Relaxed structures from a DFT study of Rh(C2H4)2Cp adsorbed on Rh(211)

They can include metastable forms and reference structures, such as a clean host or a free molecule. Learned potentials proposed many of the starting structures, and made any amorphous part.

A slab (C9H13Rh121), relaxed in rev-vdW-DF2 with the first 60 atoms held:
143
Lattice="13.4753 0 0 -2.6951 13.2031 0 0 0 25" pbc="T T F"
Rh 6.738 0 6
Rh -0.27 1.32 6
Rh 6.199 2.641 6
Rh -0.808 3.961 6
Rh 5.66 5.281 6
Rh -1.347 6.601 6
Rh 5.121 7.922 6
Rh -1.887 9.242 6
Rh 4.582 10.562 6
Rh -2.426 11.883 6
Rh 2.156 0.44 6.778
Rh 8.624 1.76 6.778
Rh 1.617 3.081 6.778
Rh 8.085 4.401 6.778
Rh 1.078 5.721 6.778
Rh 7.546 7.042 6.778
Rh 0.539 8.362 6.778
Rh 7.007 9.682 6.778
Rh 0 11.002 6.778
Rh 6.468 12.323 6.778
Rh 11.05 0.88 7.556
Rh 4.043 2.2 7.556
Rh 10.511 3.521 7.556
Rh 3.504 4.841 7.556
Rh 9.972 6.161 7.556
Rh 2.965 7.482 7.556
Rh 9.433 8.802 7.556
Rh 2.426 10.122 7.556
Rh 8.894 11.443 7.556
Rh 1.887 12.763 7.556
Rh 0 0 8.334
Rh 6.468 1.32 8.334
Rh -0.539 2.641 8.334
Rh 5.929 3.961 8.334
Rh -1.078 5.281 8.334
Rh 5.39 6.601 8.334
Rh -1.617 7.922 8.334
Rh 4.851 9.242 8.334
Rh -2.156 10.562 8.334
Rh 4.312 11.883 8.334
Rh 8.894 0.44 9.112
Rh 1.887 1.76 9.112
Rh 8.355 3.081 9.112
Rh 1.347 4.401 9.112
Rh 7.816 5.721 9.112
Rh 0.808 7.042 9.112
Rh 7.277 8.362 9.112
Rh 0.27 9.682 9.112
Rh 6.738 11.002 9.112
Rh -0.269 12.323 9.112
Rh 4.312 0.88 9.89
Rh 10.78 2.2 9.89
Rh 3.773 3.521 9.89
Rh 10.241 4.841 9.89
Rh 3.234 6.161 9.89
Rh 9.702 7.482 9.89
Rh 2.695 8.802 9.89
Rh 9.163 10.122 9.89
Rh 2.156 11.443 9.89
Rh 8.624 12.763 9.89
Rh 5.111 7.918 10.645
Rh 4.566 10.56 10.645
Rh 4.024 13.199 10.649
Rh 13.185 1.318 10.654
Rh 6.18 2.64 10.652
Rh 12.649 3.954 10.651
Rh 5.649 5.281 10.65
Rh 12.105 6.596 10.675
Rh 11.563 9.24 10.661
Rh 11.029 11.88 10.652
Rh 2.119 0.438 11.394
Rh 8.594 1.76 11.393
Rh 1.581 3.083 11.408
Rh 8.061 4.403 11.4
Rh 1.049 5.71 11.412
Rh 7.524 7.03 11.399
Rh 0.508 8.348 11.39
Rh 6.981 9.67 11.394
Rh -0.033 10.985 11.404
Rh 6.44 12.315 11.391
Rh 11.044 0.886 12.178
Rh 4.036 2.205 12.168
Rh 10.513 3.544 12.202
Rh 3.481 4.837 12.178
Rh 9.975 6.164 12.204
Rh 2.956 7.475 12.164
Rh 9.435 8.779 12.21
Rh 2.422 10.124 12.166
Rh 8.895 11.43 12.181
Rh 1.88 12.764 12.169
Rh 13.473 0.005 13.037
Rh 6.456 1.315 13.028
Rh 12.928 2.645 13.013
Rh 5.921 3.96 13.038
Rh -1.079 5.295 13.05
Rh 5.376 6.604 13.034
Rh 4.842 9.249 13.022
Rh 11.311 10.57 13.031
Rh 4.309 11.885 13.03
Rh 11.849 7.934 13.055
Rh 8.874 0.429 13.689
Rh 1.88 1.762 13.689
Rh 8.338 3.046 13.674
Rh 7.772 5.712 13.676
Rh 0.8 7.028 13.708
Rh 7.236 8.385 13.679
Rh 0.266 9.697 13.703
Rh 6.718 11.002 13.69
Rh -0.283 12.332 13.692
Rh 1.296 4.402 13.826
Rh 4.259 0.871 14.409
Rh 10.717 2.154 14.411
Rh 3.734 3.507 14.413
Rh 3.2 6.16 14.412
Rh 2.696 8.8 14.396
Rh 9.089 10.122 14.42
Rh 2.119 11.45 14.405
Rh 8.561 12.748 14.408
Rh 10.202 4.799 14.504
Rh 9.59 7.47 14.552
Rh -1.278 6.801 15.495
H -0.371 9.502 15.615
H -0.246 3.531 15.771
C 0.558 4.284 15.798
C -0.1 8.54 16.116
C 8.851 5.007 16.214
C 8.488 6.44 16.223
H 0.972 8.331 16.204
H 1.457 3.849 16.284
H 8.106 4.213 16.276
H 7.455 6.786 16.295
C 0.147 5.542 16.476
C 10.207 4.892 16.671
H 1.015 6.177 16.722
C 9.617 7.173 16.714
C 10.711 6.225 17.015
H 10.642 3.981 17.085
H 9.533 8.148 17.195
C -0.96 8.151 17.153
H 11.613 8.732 17.348
H -0.41 5.314 17.402
H 11.239 6.319 17.967
H -0.55 7.614 18.012

A slab (C9H13Rh121), relaxed in rev-vdW-DF2 with the first 60 atoms held:
143
Lattice="13.4753 0 0 -2.6951 13.2031 0 0 0 25" pbc="T T F"
Rh 6.738 0 6
Rh -0.27 1.32 6
Rh 6.199 2.641 6
Rh -0.808 3.961 6
Rh 5.66 5.281 6
Rh -1.347 6.601 6
Rh 5.121 7.922 6
Rh -1.887 9.242 6
Rh 4.582 10.562 6
Rh -2.426 11.883 6
Rh 2.156 0.44 6.778
Rh 8.624 1.76 6.778
Rh 1.617 3.081 6.778
Rh 8.085 4.401 6.778
Rh 1.078 5.721 6.778
Rh 7.546 7.042 6.778
Rh 0.539 8.362 6.778
Rh 7.007 9.682 6.778
Rh 0 11.002 6.778
Rh 6.468 12.323 6.778
Rh 11.05 0.88 7.556
Rh 4.043 2.2 7.556
Rh 10.511 3.521 7.556
Rh 3.504 4.841 7.556
Rh 9.972 6.161 7.556
Rh 2.965 7.482 7.556
Rh 9.433 8.802 7.556
Rh 2.426 10.122 7.556
Rh 8.894 11.443 7.556
Rh 1.887 12.763 7.556
Rh 0 0 8.334
Rh 6.468 1.32 8.334
Rh -0.539 2.641 8.334
Rh 5.929 3.961 8.334
Rh -1.078 5.281 8.334
Rh 5.39 6.601 8.334
Rh -1.617 7.922 8.334
Rh 4.851 9.242 8.334
Rh -2.156 10.562 8.334
Rh 4.312 11.883 8.334
Rh 8.894 0.44 9.112
Rh 1.887 1.76 9.112
Rh 8.355 3.081 9.112
Rh 1.347 4.401 9.112
Rh 7.816 5.721 9.112
Rh 0.808 7.042 9.112
Rh 7.277 8.362 9.112
Rh 0.27 9.682 9.112
Rh 6.738 11.002 9.112
Rh -0.269 12.323 9.112
Rh 4.312 0.88 9.89
Rh 10.78 2.2 9.89
Rh 3.773 3.521 9.89
Rh 10.241 4.841 9.89
Rh 3.234 6.161 9.89
Rh 9.702 7.482 9.89
Rh 2.695 8.802 9.89
Rh 9.163 10.122 9.89
Rh 2.156 11.443 9.89
Rh 8.624 12.763 9.89
Rh 6.184 2.643 10.645
Rh 5.101 7.914 10.647
Rh 6.712 0.005 10.663
Rh 13.194 1.318 10.654
Rh 12.654 3.958 10.652
Rh 5.639 5.273 10.66
Rh 12.109 6.596 10.654
Rh 11.567 9.238 10.652
Rh 4.554 10.557 10.651
Rh 11.028 11.88 10.653
Rh 2.131 0.432 11.396
Rh 8.595 1.777 11.446
Rh 1.596 3.071 11.394
Rh 8.064 4.379 11.425
Rh 1.057 5.714 11.391
Rh 7.517 7.022 11.399
Rh 0.505 8.358 11.396
Rh 6.974 9.675 11.391
Rh -0.03 11.004 11.4
Rh 6.438 12.327 11.392
Rh 11.036 0.902 12.197
Rh 4.043 2.194 12.19
Rh 10.514 3.519 12.183
Rh 3.506 4.816 12.211
Rh 9.976 6.137 12.195
Rh 2.965 7.468 12.178
Rh 9.431 8.794 12.174
Rh 2.409 10.125 12.182
Rh 8.891 11.453 12.174
Rh 1.873 12.793 12.219
Rh 13.471 0.008 13.043
Rh 12.926 2.652 13.03
Rh 5.936 3.948 13.011
Rh -1.066 5.277 13.028
Rh 5.382 6.604 13.031
Rh 11.845 7.908 13.027
Rh 4.845 9.234 13.029
Rh -2.156 10.559 13.035
Rh 4.325 11.842 12.987
Rh 6.477 1.333 13.066
Rh 8.881 0.396 13.721
Rh 1.846 1.763 13.673
Rh 1.321 4.402 13.693
Rh 7.788 5.755 13.681
Rh 0.789 7.045 13.691
Rh 7.252 8.363 13.69
Rh 0.255 9.677 13.695
Rh 6.739 10.981 13.692
Rh -0.292 12.307 13.695
Rh 8.313 3.095 13.914
Rh 10.242 4.884 14.446
Rh 3.162 6.156 14.413
Rh 9.635 7.515 14.406
Rh 2.632 8.776 14.414
Rh 9.113 10.108 14.408
Rh 2.109 11.41 14.435
Rh 8.58 12.718 14.41
Rh 10.747 2.167 14.461
Rh 3.717 3.545 14.455
Rh 4.237 0.876 14.56
Rh 3.989 13.032 15.183
C 8.358 2.543 16.04
C 8.11 3.951 16.028
H 7.127 4.41 16.144
H 7.584 1.789 16.226
C 4.135 2.204 16.296
C 9.788 2.316 16.34
C 9.37 4.643 16.346
H 3.491 3.143 16.361
H 5.498 11.156 16.427
H 2.345 0.976 16.525
C 3.438 0.976 16.525
C 10.392 3.63 16.499
H 5.13 2.353 16.724
C 5.042 12.084 16.784
H 10.127 1.442 16.904
H 9.39 5.608 16.859
H 11.36 3.802 16.966
H 3.895 0.197 17.138
H 3.058 11.22 17.05
C 3.669 12.127 17.105
H 5.74 12.796 17.235
H 3.293 12.896 17.788

A slab (C9H13Rh121), relaxed in rev-vdW-DF2 with the first 60 atoms held:
143
Lattice="13.4753 0 0 -2.6951 13.2031 0 0 0 25" pbc="T T F"
Rh 6.738 0 6
Rh -0.27 1.32 6
Rh 6.199 2.641 6
Rh -0.808 3.961 6
Rh 5.66 5.281 6
Rh -1.347 6.601 6
Rh 5.121 7.922 6
Rh -1.887 9.242 6
Rh 4.582 10.562 6
Rh -2.426 11.883 6
Rh 2.156 0.44 6.778
Rh 8.624 1.76 6.778
Rh 1.617 3.081 6.778
Rh 8.085 4.401 6.778
Rh 1.078 5.721 6.778
Rh 7.546 7.042 6.778
Rh 0.539 8.362 6.778
Rh 7.007 9.682 6.778
Rh 0 11.002 6.778
Rh 6.468 12.323 6.778
Rh 11.05 0.88 7.556
Rh 4.043 2.2 7.556
Rh 10.511 3.521 7.556
Rh 3.504 4.841 7.556
Rh 9.972 6.161 7.556
Rh 2.965 7.482 7.556
Rh 9.433 8.802 7.556
Rh 2.426 10.122 7.556
Rh 8.894 11.443 7.556
Rh 1.887 12.763 7.556
Rh 0 0 8.334
Rh 6.468 1.32 8.334
Rh -0.539 2.641 8.334
Rh 5.929 3.961 8.334
Rh -1.078 5.281 8.334
Rh 5.39 6.601 8.334
Rh -1.617 7.922 8.334
Rh 4.851 9.242 8.334
Rh -2.156 10.562 8.334
Rh 4.312 11.883 8.334
Rh 8.894 0.44 9.112
Rh 1.887 1.76 9.112
Rh 8.355 3.081 9.112
Rh 1.347 4.401 9.112
Rh 7.816 5.721 9.112
Rh 0.808 7.042 9.112
Rh 7.277 8.362 9.112
Rh 0.27 9.682 9.112
Rh 6.738 11.002 9.112
Rh -0.269 12.323 9.112
Rh 4.312 0.88 9.89
Rh 10.78 2.2 9.89
Rh 3.773 3.521 9.89
Rh 10.241 4.841 9.89
Rh 3.234 6.161 9.89
Rh 9.702 7.482 9.89
Rh 2.695 8.802 9.89
Rh 9.163 10.122 9.89
Rh 2.156 11.443 9.89
Rh 8.624 12.763 9.89
Rh 13.187 1.318 10.649
Rh 12.115 6.601 10.648
Rh 11.582 9.235 10.643
Rh 4.561 10.564 10.642
Rh 11.034 11.877 10.645
Rh 4.026 13.2 10.643
Rh 6.179 2.645 10.666
Rh 12.645 3.961 10.653
Rh 5.643 5.268 10.658
Rh 5.101 7.912 10.664
Rh 2.123 0.431 11.389
Rh 8.59 1.759 11.39
Rh 1.587 3.081 11.401
Rh 8.04 4.41 11.424
Rh 1.051 5.721 11.4
Rh 7.507 7.042 11.447
Rh 0.518 8.347 11.401
Rh 6.981 9.655 11.427
Rh -0.023 10.987 11.393
Rh 6.441 12.307 11.396
Rh 11.047 0.876 12.168
Rh 4.05 2.19 12.169
Rh 10.499 3.533 12.174
Rh 3.507 4.856 12.177
Rh 9.933 6.179 12.192
Rh 2.96 7.487 12.227
Rh 9.419 8.799 12.179
Rh 2.426 10.108 12.178
Rh 8.885 11.433 12.154
Rh 1.89 12.753 12.168
Rh 6.469 1.304 13.018
Rh 12.921 2.634 13.023
Rh 12.384 5.293 13.033
Rh 5.396 6.616 13.035
Rh -1.611 7.928 13.016
Rh 4.874 9.281 13.005
Rh 11.316 10.567 13.005
Rh 4.317 11.885 13.028
Rh 10.764 13.191 13.022
Rh 5.924 3.931 13.219
Rh 8.887 0.436 13.696
Rh 1.834 1.725 13.684
Rh 8.384 3.054 13.692
Rh 1.295 4.415 13.698
Rh 0.79 7.024 13.711
Rh 0.254 9.673 13.691
Rh 6.74 11.021 13.696
Rh -0.305 12.308 13.68
Rh 7.758 5.734 13.818
Rh 7.26 8.392 14.041
Rh 4.226 0.831 14.393
Rh 10.742 2.182 14.41
Rh 3.606 3.456 14.373
Rh 10.216 4.825 14.409
Rh 9.739 7.468 14.447
Rh 9.204 10.157 14.427
Rh 2.067 11.454 14.394
Rh 8.583 12.76 14.401
Rh 3.232 6.061 14.536
Rh 2.638 8.813 14.465
Rh 4.95 7.899 15.276
C 6.188 3.957 15.423
H 6.829 3.087 15.63
C 6.741 5.306 15.671
C 4.803 3.909 15.953
C 9.176 8.859 16.117
H 7.69 5.342 16.235
C 7.734 8.631 16.169
H 4.242 10.409 16.236
C 4.402 5.297 16.258
C 5.628 6.134 16.253
H 9.841 7.983 16.401
H 2.667 9.429 16.42
C 3.797 9.423 16.398
H 7.147 9.479 16.545
H 4.527 3.099 16.649
H 7.439 7.679 16.616
H 9.608 9.762 16.607
H 3.66 5.459 17.05
H 5.883 6.555 17.236
C 4.432 8.498 17.266
H 3.832 7.734 17.767
H 5.341 8.797 17.797
